Relaxed surfaces of MnRe7B16 (Pmma)

Miller indices refer to the conventional cell with roughly a = 7.4 Å, b = 2.9 Å, c = 20.0 Å. A slab's termination, or an adsorbate's site, needn't be the most stable one. Unless it was free, the lattice is the bulk crystal's, which may come from another functional.

A (001) slab (32 B, 2 Mn and 14 Re atoms), relaxed in r2SCAN:
48
Lattice="2.891 0 0 0 7.4105 0 0 0 32.8879" pbc="T T F"
B 0 0.274 7.437
B 0 3.431 7.437
Mn 0 5.558 7.482
Re 1.446 1.853 8.044
B 1.446 4.127 7.97
B 1.446 6.988 7.97
B 1.446 0.344 9.719
B 1.446 3.361 9.719
Re 1.446 5.558 9.738
Re 0 1.853 10.539
B 0 4.063 10.566
B 0 7.053 10.566
B 0 0.359 12.239
B 0 3.346 12.239
Re 0 5.558 12.255
Re 1.446 1.853 13.08
B 1.446 4.062 13.087
B 1.446 7.054 13.087
B 1.446 0.358 14.761
B 1.446 3.347 14.761
Re 1.446 5.558 14.762
Re 0 1.853 15.6
B 0 4.063 15.606
B 0 7.053 15.606
B 0 0.357 17.282
B 0 3.348 17.282
Re 0 5.558 17.288
Re 1.446 1.853 18.125
B 1.446 4.064 18.127
B 1.446 7.052 18.127
B 1.446 0.357 19.801
B 1.446 3.349 19.801
Re 1.446 5.558 19.808
Re 0 1.853 20.633
B 0 4.064 20.649
B 0 7.052 20.649
B 0 0.357 22.322
B 0 3.348 22.322
Re 0 5.558 22.349
Re 1.446 1.853 23.15
B 1.446 4.05 23.169
B 1.446 7.066 23.169
Re 1.446 5.558 24.844
B 1.446 0.422 24.918
B 1.446 3.283 24.918
Mn 0 1.853 25.406
B 0 3.979 25.451
B 0 7.136 25.451
